Relaxed structures from a DFT study of these cases:
- tetrakis(dimethylamido)hafnium adsorbed on a full inhibitor layer of butanethiol (bound by BuSH + OH* → C4H9S* + H2O; 3.0 per nm²), less one molecule per cell, on hydroxylated monoclinic ZrO2(-111), with 4.5 bridging OH per nm²
- the reaction O-H* + Hf(NMe2)4 → O-Hf(NMe2)3* + HNMe2 (Hf(NMe2)4 = tetrakis(dimethylamido)hafnium) at a full inhibitor layer of butanethiol (bound by BuSH + OH* → C4H9S* + H2O; 3.0 per nm²), less one molecule per cell, on hydroxylated monoclinic ZrO2(-111), with 4.5 bridging OH per nm²
- the reaction [C4H9S]* + Hf(NMe2)4 → NMe2* + [C4H9S]Hf(NMe2)3 (Hf(NMe2)4 = tetrakis(dimethylamido)hafnium) at a full inhibitor layer of butanethiol (bound by BuSH + OH* → C4H9S* + H2O; 3.0 per nm²) on hydroxylated monoclinic ZrO2(-111), with 4.5 bridging OH per nm²
- the reaction O-H* + Hf(NMe2)4 → O-Hf(NMe2)3* + HNMe2 (Hf(NMe2)4 = tetrakis(dimethylamido)hafnium) at a full inhibitor layer of butanethiol (bound by BuSH + OH* → C4H9S* + H2O; 3.0 per nm²) on hydroxylated monoclinic ZrO2(-111), with 4.5 bridging OH per nm²
- tetrakis(dimethylamido)hafnium adsorbed on a full inhibitor layer of butanethiol (bound by BuSH + OH* → C4H9S* + H2O; 3.0 per nm²) on hydroxylated monoclinic ZrO2(-111), with 4.5 bridging OH per nm²
- the reaction [C4H9S]* + Hf(NMe2)4 → NMe2* + [C4H9S]Hf(NMe2)3 (Hf(NMe2)4 = tetrakis(dimethylamido)hafnium) at a full inhibitor layer of butanethiol (bound by BuSH + OH* → C4H9S* + H2O; 3.0 per nm²), less one molecule per cell, on hydroxylated monoclinic ZrO2(-111), with 4.5 bridging OH per nm²

They can include metastable forms and reference structures, such as a clean host or a free molecule. Learned potentials proposed many of the starting structures, and made any amorphous part.

A slab (C24H68HfN4O74S4Zr36), relaxed in r2SCAN+rVV10 with the first 45 atoms held:
211
Lattice="11.9703 0 0 -4.9808 11.1149 0 0 0 32.5" pbc="T T F"
H 0.136 2.003 6.001
H 6.455 5.707 6.001
H 0.808 9.414 6
H 7.439 2.711 6.131
H 1.79 6.416 6.131
H -3.862 10.115 6.135
O -0.314 2.757 6.399
O 6.005 6.461 6.4
O 0.357 10.167 6.4
O 7.946 3.331 6.665
O 2.297 7.037 6.664
O -3.355 10.739 6.665
O 10.665 0.424 7.316
O 5.014 4.129 7.315
O -0.636 7.834 7.316
O 4.149 0.677 7.63
O 8.146 0.699 7.563
Zr 9.684 2.355 7.648
O -1.501 4.382 7.631
O 2.496 4.404 7.561
Zr 4.033 6.059 7.648
O -3.155 8.109 7.562
O 4.819 8.087 7.63
Zr -1.617 9.764 7.648
Zr 3.741 2.632 8.046
Zr -1.91 6.337 8.046
Zr 4.411 10.042 8.046
Zr 6.226 0.108 8.101
Zr 0.575 3.813 8.1
Zr 6.894 7.518 8.101
O 1.751 2.014 8.175
O 8.07 5.719 8.178
O 2.42 9.424 8.178
Zr 0.501 0.4 8.405
Zr 6.821 4.106 8.405
Zr 1.17 7.811 8.405
O 5.89 2.14 8.743
O 0.24 5.845 8.743
O 6.559 9.55 8.743
O -0.659 2.231 9.026
O 5.661 5.936 9.027
O 0.01 9.641 9.027
O 8.57 3.07 9.241
O 2.919 6.775 9.241
O -2.731 10.48 9.241
O 3.799 2.997 9.991
O -1.851 6.726 9.971
O 4.461 10.406 9.992
O 6.686 0.189 10.331
O 1.029 3.891 10.305
O 7.339 7.604 10.313
O 0.242 0.315 10.539
O 6.561 4.012 10.546
O 0.913 7.726 10.545
Zr -0.09 5.736 10.839
Zr 6.225 9.438 10.842
Zr 5.559 2.034 10.855
O -1.408 4.167 11.024
O 4.257 0.467 11.063
O 4.922 7.864 11.071
Zr -0.276 2.329 11.155
Zr 8.625 3.547 11.249
Zr 6.036 6.04 11.193
Zr 0.4 9.74 11.195
Zr 2.97 7.243 11.275
Zr -2.68 10.972 11.259
O 9.733 1.719 11.403
O 4.089 5.428 11.414
O -1.558 9.152 11.425
Zr 8.428 0.14 11.595
Zr 2.77 3.86 11.575
Zr -2.876 7.578 11.554
O 1.799 1.873 11.873
O 8.102 5.574 11.856
O 2.477 9.249 11.888
O 7.305 1.986 12.124
O 1.653 5.695 12.077
O -4.005 9.419 12.085
O -1.132 6.606 12.394
O 5.221 10.309 12.444
O 4.573 2.947 12.453
O -0.199 2.792 13.152
O 0.477 10.205 13.219
O 6.063 6.427 13.251
O 8.95 3.647 13.425
O -2.373 11.092 13.435
O 3.338 7.321 13.518
O -3.213 7.463 13.634
O 2.459 3.771 13.669
O 3.098 11.105 13.699
Zr 1.5 1.785 14.035
Zr 7.86 5.468 14.001
Zr 2.234 9.122 14.044
O 0.899 7.584 14.176
Zr 7.752 2.053 14.286
Zr 2.06 5.756 14.323
Zr -1.096 7 14.336
Zr -3.567 9.479 14.296
O 0.249 0.179 14.359
Zr 4.576 3.316 14.402
O 6.595 3.869 14.432
Zr 5.246 10.649 14.389
O 0.113 5.166 14.597
O 5.785 1.48 14.696
O 9.801 1.522 14.693
Zr -1.3 3.62 14.717
O -1.502 8.974 14.737
Zr -0.663 11.055 14.734
O 6.485 8.893 14.772
Zr 5.058 7.24 14.938
O 4.071 5.292 14.99
O 3.31 1.818 15.106
O -2.333 5.493 15.095
O 4.015 9.11 15.184
O 0.379 2.65 15.713
O 6.954 6.387 15.66
H 7.481 0.701 16.256
S 1.046 9.899 16.335
H 0.069 2 16.354
H 7.467 6.766 16.378
H -0.194 7.498 16.466
S -2.57 10.295 16.63
S 9.022 2.853 16.673
H 5.848 4.946 16.784
S 1.929 6.537 16.87
C 7.172 0.006 17.034
H -0.351 5.769 16.958
H 5.7 2.472 17.207
C 0.143 6.719 17.174
H 6.424 8.227 17.224
H 1.66 1.383 17.274
H 3.094 10.579 17.325
H 6.545 11.075 17.267
N 4.839 6.756 17.414
H 4.608 1.114 17.454
H 8.423 5.047 17.488
C 5.258 5.353 17.606
C 1.623 0.393 17.731
H 2.215 3.775 17.728
H 4.362 4.705 17.669
H -2.151 7.874 17.744
C 5.416 1.689 17.923
C 8.381 4.033 17.892
C 5.795 7.733 17.978
H 7.332 3.781 18.052
C -4.76 11.089 18.146
C 6.605 0.787 18.204
H 0.613 3.926 18.446
H 5.826 5.222 18.533
C -0.261 7.244 18.538
H 5.254 8.552 18.47
H 7.256 10.053 18.497
H 2.26 0.441 18.62
H 7.421 1.391 18.621
H -2.215 6.356 18.632
C -1.778 7.356 18.636
H 2.31 9.12 18.584
C 1.683 3.781 18.681
H 6.467 7.284 18.721
H 0.176 8.234 18.67
H 9.533 0.245 18.916
H -0.539 1.864 18.864
H 6.305 0.091 18.986
H 1.778 2.787 19.138
H 4.069 2.967 19.077
H -1.81 4.281 19.088
C 11.582 0.846 19.238
C 4.92 2.304 19.221
C 9.13 3.925 19.212
Hf 3.394 6.387 19.166
H 0.138 6.601 19.329
H 9.207 2.871 19.495
N 2.174 4.802 19.575
C 10.26 0.282 19.731
H 5.712 2.885 19.702
C 2.286 9.187 19.674
H -1.839 9.152 19.834
H 4.621 1.522 19.926
C -2.228 8.13 19.866
H -3.319 8.192 19.928
H 8.274 5.733 20.016
H 1.251 9.438 19.959
H 2.917 10.031 19.993
H 0.321 0.921 20.07
H 5.405 10.38 20.117
C 8.43 4.694 20.326
N 2.707 7.951 20.268
H 9.829 0.887 20.532
H 7.428 4.274 20.464
H 0.411 4.792 20.741
N 4.705 5.956 20.721
H -1.869 7.663 20.788
H 5.444 7.933 20.779
C 1.503 4.689 20.854
H 4.103 3.995 21.169
H 1.68 3.706 21.32
H 6.624 6.7 21.264
C 5.559 6.979 21.297
H -1.794 5.127 21.532
C 9.194 4.661 21.641
C 4.728 4.787 21.575
H 1.84 5.454 21.553
H 5.744 4.386 21.711
C 2.568 8.025 21.706
H 9.353 3.633 21.977
H 1.511 8.129 21.998
H 3.1 8.899 22.112
H 2.971 7.134 22.186
H 8.657 5.192 22.429
H 5.313 7.153 22.357
H 4.359 5.03 22.587

A slab (C14H41NO74S3Zr36), relaxed in r2SCAN+rVV10 with the first 45 atoms held:
169
Lattice="11.9703 0 0 -4.9808 11.1149 0 0 0 32.5" pbc="T T F"
H 0.136 2.003 6.001
H 6.455 5.707 6.001
H 0.808 9.414 6
H 7.439 2.711 6.131
H 1.79 6.416 6.131
H -3.862 10.115 6.135
O -0.314 2.757 6.399
O 6.005 6.461 6.4
O 0.357 10.167 6.4
O 7.946 3.331 6.665
O 2.297 7.037 6.664
O -3.355 10.739 6.665
O 10.665 0.424 7.316
O 5.014 4.129 7.315
O -0.636 7.834 7.316
O 4.149 0.677 7.63
O 8.146 0.699 7.563
Zr 9.684 2.355 7.648
O -1.501 4.382 7.631
O 2.496 4.404 7.561
Zr 4.033 6.059 7.648
O -3.155 8.109 7.562
O 4.819 8.087 7.63
Zr -1.617 9.764 7.648
Zr 3.741 2.632 8.046
Zr -1.91 6.337 8.046
Zr 4.411 10.042 8.046
Zr 6.226 0.108 8.101
Zr 0.575 3.813 8.1
Zr 6.894 7.518 8.101
O 1.751 2.014 8.175
O 8.07 5.719 8.178
O 2.42 9.424 8.178
Zr 0.501 0.4 8.405
Zr 6.821 4.106 8.405
Zr 1.17 7.811 8.405
O 5.89 2.14 8.743
O 0.24 5.845 8.743
O 6.559 9.55 8.743
O -0.659 2.231 9.026
O 5.661 5.936 9.027
O 0.01 9.641 9.027
O 8.57 3.07 9.241
O 2.919 6.775 9.241
O -2.731 10.48 9.241
O 3.802 2.983 9.987
O -1.852 6.712 9.987
O 4.459 10.406 9.986
O 6.678 0.191 10.324
O 1.028 3.899 10.308
O 7.345 7.6 10.323
O 0.236 0.31 10.537
O 6.56 4.015 10.548
O 0.915 7.723 10.545
Zr -0.108 5.74 10.834
Zr 6.23 9.442 10.842
Zr 5.566 2.028 10.853
O -1.406 4.172 11.034
O 4.257 0.46 11.077
O 4.924 7.869 11.065
Zr -0.282 2.328 11.162
Zr 6.045 6.034 11.206
Zr 0.392 9.741 11.194
Zr 8.617 3.555 11.262
Zr 2.985 7.265 11.261
Zr -2.684 10.958 11.268
O 9.733 1.729 11.41
O 4.073 5.428 11.415
O -1.561 9.141 11.416
Zr 2.779 3.837 11.546
Zr 8.423 0.153 11.582
Zr -2.88 7.569 11.583
O 1.781 1.854 11.865
O 8.124 5.568 11.867
O 2.46 9.267 11.881
O 7.298 1.998 12.113
O 1.645 5.697 12.094
O -4.005 9.412 12.094
O 4.562 2.928 12.443
O -1.075 6.636 12.439
O 5.217 10.331 12.422
O -0.221 2.802 13.167
O 6.081 6.392 13.226
O 0.453 10.156 13.247
O 8.941 3.647 13.446
O 3.293 7.342 13.476
O -2.368 11.072 13.45
O 2.429 3.724 13.616
O 8.068 0.036 13.669
O -3.221 7.452 13.651
Zr 1.496 1.771 14.033
Zr 7.835 5.466 14.037
Zr 2.216 9.144 14.047
Zr 2.063 5.725 14.177
O 0.246 0.178 14.338
Zr 7.727 2.057 14.309
Zr -3.582 9.464 14.323
Zr 4.552 3.301 14.392
O 6.558 3.849 14.397
Zr -1.068 6.996 14.388
O 0.96 7.545 14.449
Zr 5.237 10.689 14.365
O 5.78 1.451 14.735
O 0.164 5.16 14.734
O 9.778 1.538 14.787
Zr -1.309 3.61 14.757
O 6.459 8.916 14.761
O -1.51 8.953 14.768
Zr -0.674 11.026 14.784
O 3.96 5.251 14.945
Zr 5.033 7.304 14.934
O 3.298 1.805 15.11
O -2.307 5.497 15.096
O 3.985 9.203 15.095
O 0.37 2.62 15.728
O 6.854 6.347 15.672
H 0.085 1.937 16.345
S 1.03 9.809 16.392
H 7.462 0.631 16.592
H 7.006 6.264 16.614
S 8.855 2.982 16.674
S -2.595 10.283 16.658
N 4.467 7.142 16.96
H 11.507 0.211 17.104
H 4.489 5.048 17.132
H 1.76 1.414 17.309
H 5.743 2.32 17.282
H 4.591 9.214 17.315
C 2.073 11.007 17.284
H 8.62 5.264 17.362
H 4.485 1.106 17.462
H 7.103 4.356 17.581
C 1.602 0.417 17.729
C 8.189 4.323 17.716
H 2.912 10.431 17.669
C 4.47 5.938 17.759
C 4.494 8.278 17.861
C 0.138 0.129 18.024
C 5.291 1.62 17.998
H 7.028 10.198 18.334
C 6.346 0.609 18.425
H 3.578 5.88 18.402
H 5.338 5.901 18.44
H 3.577 8.331 18.469
H 9.445 0.792 18.608
H 5.34 8.209 18.567
H 2.164 0.383 18.667
H -0.409 2.082 18.762
H 3.917 3.073 18.853
H 7.117 1.128 19.007
C -0.44 1.04 19.102
H 0.914 10.982 19.094
C 4.705 2.388 19.174
C 8.532 4.106 19.182
H 9.62 4.015 19.287
C 10.103 0.663 19.469
H 8.112 3.152 19.516
H 5.474 2.979 19.68
H 8.438 6.185 19.733
H 5.063 10.736 19.796
H 4.275 1.706 19.912
H 0.203 0.985 19.987
H 6.934 5.314 19.964
C 8.021 5.231 20.075
H 9.717 1.292 20.274
C 8.369 5.009 21.541
H 9.451 4.951 21.681
H 7.938 4.074 21.905
H 7.993 5.817 22.17

A molecule (C10H27HfN3S), relaxed in r2SCAN+rVV10:
42
C10H27HfN3S
C -3.38 2.22 0.263
C -2.558 1.099 -0.355
C -2.635 1.073 -1.873
C -1.777 -0.007 -2.517
S 0.03 0.345 -2.484
H -3.033 3.195 -0.086
H -4.435 2.129 -0.008
H -3.314 2.212 1.352
H -2.885 0.13 0.037
H -1.511 1.217 -0.046
H -3.677 0.901 -2.171
H -2.35 2.049 -2.278
H -2.025 -0.107 -3.574
H -1.955 -0.973 -2.039
Hf 0.87 -0.229 -0.261
C 0.588 2.72 0.951
N 0.929 1.319 1.03
C 1.394 0.923 2.345
H 1.448 3.357 1.202
H 0.263 2.974 -0.059
H -0.224 2.978 1.647
H 1.634 -0.15 2.367
H 0.635 1.098 3.121
H 2.305 1.463 2.639
C -1.116 -1.608 1.684
N -0.277 -1.722 0.51
C -0.245 -3.082 0.012
H -1.145 -0.577 2.042
H -0.756 -2.244 2.507
H -2.15 -1.914 1.469
H 0.382 -3.158 -0.88
H 0.151 -3.785 0.759
H -1.251 -3.429 -0.264
C 3.035 -1.925 -1.537
N 2.768 -0.84 -0.612
C 3.984 -0.35 0.001
H 2.122 -2.23 -2.054
H 3.75 -1.614 -2.311
H 3.454 -2.806 -1.03
H 3.768 0.472 0.685
H 4.5 -1.139 0.569
H 4.691 0.019 -0.755

A slab (C20H60HfN4O75S3Zr36), relaxed in r2SCAN+rVV10 with the first 45 atoms held:
199
Lattice="11.9703 0 0 -4.9808 11.1149 0 0 0 30" pbc="T T F"
H 0.136 2.003 6.001
H 6.455 5.707 6.001
H 0.808 9.414 6
H 7.439 2.711 6.131
H 1.79 6.416 6.131
H -3.862 10.115 6.135
O -0.314 2.757 6.399
O 6.005 6.461 6.4
O 0.357 10.167 6.4
O 7.946 3.331 6.665
O 2.297 7.037 6.664
O -3.355 10.739 6.665
O 10.665 0.424 7.316
O 5.014 4.129 7.315
O -0.636 7.834 7.316
O 4.149 0.677 7.63
O 8.146 0.699 7.563
Zr 9.684 2.355 7.648
O -1.501 4.382 7.631
O 2.496 4.404 7.561
Zr 4.033 6.059 7.648
O -3.155 8.109 7.562
O 4.819 8.087 7.63
Zr -1.617 9.764 7.648
Zr 3.741 2.632 8.046
Zr -1.91 6.337 8.046
Zr 4.411 10.042 8.046
Zr 6.226 0.108 8.101
Zr 0.575 3.813 8.1
Zr 6.894 7.518 8.101
O 1.751 2.014 8.175
O 8.07 5.719 8.178
O 2.42 9.424 8.178
Zr 0.501 0.4 8.405
Zr 6.821 4.106 8.405
Zr 1.17 7.811 8.405
O 5.89 2.14 8.743
O 0.24 5.845 8.743
O 6.559 9.55 8.743
O -0.659 2.231 9.026
O 5.661 5.936 9.027
O 0.01 9.641 9.027
O 8.57 3.07 9.241
O 2.919 6.775 9.241
O -2.731 10.48 9.241
O 3.803 3.01 9.992
O -1.848 6.734 9.969
O 4.465 10.411 9.989
O 6.684 0.196 10.324
O 1.034 3.888 10.306
O 7.341 7.61 10.315
O 0.249 0.319 10.541
O 6.557 4.013 10.546
O 0.913 7.723 10.547
Zr -0.09 5.731 10.832
Zr 6.226 9.444 10.842
Zr 5.554 2.039 10.864
O 4.246 0.47 11.024
O -1.405 4.163 11.01
O 4.917 7.874 11.055
Zr -0.276 2.334 11.161
Zr 6.036 6.042 11.187
Zr 0.398 9.744 11.176
Zr 8.623 3.549 11.252
Zr 2.97 7.255 11.282
Zr -2.674 10.972 11.263
O 9.738 1.727 11.408
O 4.089 5.432 11.429
O -1.555 9.145 11.434
Zr 8.424 0.154 11.585
Zr 2.782 3.854 11.579
Zr -2.881 7.574 11.552
O 8.106 5.572 11.846
O 1.8 1.872 11.886
O 2.469 9.267 11.887
O 7.303 1.996 12.119
O 1.649 5.681 12.081
O -4.001 9.422 12.103
O -1.16 6.561 12.389
O 5.239 10.335 12.433
O 4.557 2.922 12.476
O -0.192 2.816 13.165
O 6.085 6.47 13.22
O 0.475 10.286 13.174
O 8.969 3.644 13.431
O -2.334 11.087 13.447
O 3.323 7.322 13.494
O -3.217 7.464 13.642
O 8.08 0.036 13.669
O 2.474 3.791 13.688
Zr 1.521 1.787 14.038
Zr 7.863 5.464 13.991
O 0.87 7.591 14.039
Zr 2.188 9.166 14.037
Zr 7.74 2.055 14.299
O 6.578 3.875 14.309
Zr 2.06 5.783 14.277
Zr -1.094 6.998 14.314
Zr -3.536 9.482 14.3
O 0.281 0.18 14.369
Zr 4.572 3.342 14.441
Zr 5.259 10.679 14.374
O 9.797 1.526 14.75
Zr -1.298 3.617 14.744
O 0.137 5.2 14.71
O -1.498 8.967 14.742
O 5.801 1.526 14.795
O 6.517 8.899 14.819
Zr -0.614 11.041 14.753
Zr 5.082 7.296 14.896
O 4.014 9.152 15.036
O 3.322 1.803 15.097
O 4.032 5.341 15.077
O -2.329 5.498 15.089
O 0.391 2.633 15.721
O 6.842 6.246 15.657
O 1.088 10.038 15.694
H 0.099 1.971 16.357
H 7.344 6.64 16.375
H -0.256 7.743 16.426
H 1.125 9.578 16.537
S 8.979 2.941 16.696
H 5.607 4.31 16.673
S 1.994 7.039 16.726
S -2.436 10.324 16.683
H 4.527 2.88 16.975
H 11.719 0.075 17.231
H -0.177 6.111 17.173
C 0.232 7.123 17.194
H 5.236 9.654 17.248
H 1.879 1.456 17.279
N 4.935 7.545 17.345
C 5.234 3.608 17.425
H 1.653 4.189 17.438
H 3.543 9.162 17.352
H 9.118 5.191 17.517
H 7.471 4.585 17.582
H 7.021 7.969 17.642
C 4.546 8.923 17.694
C 1.796 0.48 17.761
H 6.09 3.002 17.755
C 8.507 4.326 17.785
C 0.364 0.126 18.141
H 6.513 6.301 18.063
C 6.209 7.347 18.062
H -2.17 7.779 18.093
H 0.139 4.281 18.342
C 1.235 4.168 18.45
H 0.115 8.887 18.433
N 4.612 4.312 18.522
C -0.06 7.806 18.521
H 7.344 10.223 18.548
Hf 3.541 6.064 18.579
H 2.412 0.519 18.665
H -0.454 2.051 18.674
H 4.602 9.071 18.777
H 9.633 0.448 18.926
H 1.406 3.161 18.852
C -1.506 7.556 18.936
C -0.275 1.081 19.146
H 6.114 7.648 19.114
H -1.617 6.489 19.161
H 3.82 2.504 19.304
C 8.68 3.962 19.253
N 1.82 5.176 19.3
H 0.612 7.42 19.288
H 8.259 2.966 19.434
H 9.749 3.886 19.49
C 4.394 3.386 19.625
C 10.382 0.562 19.713
H 2.519 8.536 19.835
H 8.32 5.982 19.916
H -1.852 9.458 19.898
H 0.433 1.261 19.964
H 5.352 3.025 20.029
H 6.923 4.934 19.981
C -1.921 8.393 20.136
C 8 4.967 20.176
H 5.541 10.707 20.197
N 3.891 7.017 20.329
H 3.841 3.861 20.438
H -2.951 8.185 20.435
H 9.977 1.254 20.455
H 0.116 5.408 20.54
C 1.195 5.176 20.596
C 3.131 8.199 20.677
H -1.276 8.198 20.996
H 3.785 9.038 20.958
H 1.27 4.188 21.084
H 5.257 5.661 21.166
H 1.664 5.908 21.254
C 4.716 6.571 21.429
H 2.454 8.015 21.526
C 8.281 4.7 21.647
H 5.462 7.332 21.707
H 7.964 3.693 21.93
H 9.351 4.781 21.86
H 7.758 5.409 22.292
H 4.116 6.362 22.328

A slab (C20H60HfN4O75S3Zr36), relaxed in r2SCAN+rVV10 with the first 45 atoms held:
199
Lattice="11.9703 0 0 -4.9808 11.1149 0 0 0 30" pbc="T T F"
H 0.136 2.003 6.001
H 6.455 5.707 6.001
H 0.808 9.414 6
H 7.439 2.711 6.131
H 1.79 6.416 6.131
H -3.862 10.115 6.135
O -0.314 2.757 6.399
O 6.005 6.461 6.4
O 0.357 10.167 6.4
O 7.946 3.331 6.665
O 2.297 7.037 6.664
O -3.355 10.739 6.665
O 10.665 0.424 7.316
O 5.014 4.129 7.315
O -0.636 7.834 7.316
O 4.149 0.677 7.63
O 8.146 0.699 7.563
Zr 9.684 2.355 7.648
O -1.501 4.382 7.631
O 2.496 4.404 7.561
Zr 4.033 6.059 7.648
O -3.155 8.109 7.562
O 4.819 8.087 7.63
Zr -1.617 9.764 7.648
Zr 3.741 2.632 8.046
Zr -1.91 6.337 8.046
Zr 4.411 10.042 8.046
Zr 6.226 0.108 8.101
Zr 0.575 3.813 8.1
Zr 6.894 7.518 8.101
O 1.751 2.014 8.175
O 8.07 5.719 8.178
O 2.42 9.424 8.178
Zr 0.501 0.4 8.405
Zr 6.821 4.106 8.405
Zr 1.17 7.811 8.405
O 5.89 2.14 8.743
O 0.24 5.845 8.743
O 6.559 9.55 8.743
O -0.659 2.231 9.026
O 5.661 5.936 9.027
O 0.01 9.641 9.027
O 8.57 3.07 9.241
O 2.919 6.775 9.241
O -2.731 10.48 9.241
O 3.803 3.01 9.993
O -1.848 6.733 9.971
O 4.466 10.412 9.99
O 6.684 0.197 10.326
O 1.034 3.889 10.308
O 7.342 7.61 10.317
O 0.249 0.319 10.543
O 6.557 4.013 10.548
O 0.912 7.723 10.549
Zr -0.09 5.731 10.833
Zr 6.227 9.444 10.843
Zr 5.555 2.039 10.864
O 4.245 0.469 11.026
O -1.406 4.163 11.012
O 4.917 7.873 11.056
Zr -0.275 2.334 11.162
Zr 6.037 6.042 11.188
Zr 0.398 9.744 11.177
Zr 8.623 3.549 11.252
Zr 2.97 7.255 11.282
Zr -2.674 10.971 11.264
O 9.738 1.728 11.41
O 4.09 5.432 11.432
O -1.555 9.145 11.437
Zr 8.425 0.155 11.586
Zr 2.782 3.854 11.579
Zr -2.881 7.574 11.554
O 8.106 5.573 11.848
O 1.801 1.872 11.888
O 2.469 9.268 11.887
O 7.303 1.996 12.121
O 1.649 5.682 12.083
O -4.001 9.422 12.106
O -1.159 6.562 12.393
O 5.238 10.334 12.435
O 4.557 2.921 12.478
O -0.19 2.815 13.168
O 6.086 6.471 13.224
O 0.474 10.284 13.177
O 8.967 3.646 13.434
O 3.322 7.325 13.495
O -2.334 11.088 13.451
O -3.216 7.464 13.646
O 8.079 0.035 13.671
O 2.474 3.791 13.69
Zr 1.522 1.787 14.042
Zr 7.863 5.465 13.995
O 0.87 7.591 14.047
Zr 2.188 9.166 14.037
Zr 7.74 2.055 14.301
O 6.579 3.875 14.318
Zr 2.06 5.782 14.277
Zr -1.095 6.998 14.319
Zr -3.537 9.482 14.304
O 0.281 0.18 14.37
Zr 4.572 3.342 14.442
Zr 5.259 10.678 14.376
O 9.798 1.527 14.745
Zr -1.297 3.617 14.744
O 0.136 5.201 14.712
O -1.499 8.967 14.748
O 5.802 1.524 14.796
O 6.517 8.9 14.825
Zr -0.613 11.042 14.756
Zr 5.08 7.296 14.899
O 4.014 9.151 15.04
O 3.324 1.805 15.1
O 4.033 5.343 15.074
O -2.33 5.497 15.096
O 0.393 2.637 15.724
O 6.843 6.249 15.663
O 1.089 10.036 15.697
H 0.105 1.977 16.365
H 7.35 6.652 16.371
H -0.253 7.745 16.423
H 1.121 9.571 16.538
S 8.986 2.93 16.697
H 5.596 4.349 16.692
S 1.988 7.021 16.736
S -2.436 10.33 16.689
H 4.55 2.891 16.976
H 11.719 0.067 17.233
H -0.193 6.113 17.172
C 0.224 7.121 17.195
H 1.873 1.463 17.289
H 5.223 9.652 17.258
C 5.236 3.634 17.437
N 4.929 7.542 17.355
H 3.531 9.154 17.355
H 1.54 4.222 17.498
H 7.513 4.626 17.552
H 9.192 5.136 17.616
H 7.012 7.979 17.643
C 4.534 8.919 17.702
C 1.792 0.484 17.769
H 6.102 3.046 17.771
C 8.518 4.299 17.809
C 0.361 0.123 18.145
H 6.516 6.309 18.067
C 6.205 7.353 18.068
H -2.18 7.762 18.083
H 0.1 8.89 18.425
C 1.174 4.203 18.53
H 0.074 4.325 18.484
N 4.585 4.313 18.532
C -0.071 7.81 18.519
Hf 3.53 6.071 18.598
H 7.346 10.222 18.555
H 2.407 0.524 18.673
H -0.469 2.046 18.67
H 4.585 9.069 18.785
H 9.624 0.438 18.92
H 1.359 3.193 18.923
C -1.518 7.557 18.933
C -0.287 1.078 19.146
H 6.114 7.654 19.121
H -1.623 6.493 19.174
H 3.811 2.487 19.289
C 8.581 3.859 19.265
H 0.601 7.429 19.289
H 8.071 2.895 19.374
N 1.808 5.205 19.352
H 9.627 3.68 19.547
C 4.37 3.374 19.624
C 10.371 0.554 19.709
H 6.89 4.983 19.933
H 2.528 8.543 19.878
H -1.884 9.472 19.859
H 0.417 1.263 19.966
H 5.331 3.021 20.031
H 8.403 5.855 20.069
C -1.944 8.411 20.116
C 7.943 4.87 20.211
H 5.533 10.697 20.189
N 3.904 7.019 20.347
H 3.805 3.834 20.437
H -2.973 8.198 20.416
H 9.96 1.24 20.452
H 0.151 5.479 20.645
C 1.225 5.22 20.668
C 3.16 8.207 20.707
H -1.299 8.237 20.982
H 3.825 9.045 20.967
H 1.29 4.229 21.152
H 5.248 5.634 21.167
H 1.734 5.938 21.311
C 4.737 6.56 21.435
H 2.503 8.032 21.573
C 8.057 4.455 21.671
H 5.508 7.303 21.696
H 7.57 3.49 21.841
H 9.104 4.353 21.97
H 7.59 5.185 22.336
H 4.148 6.371 22.346
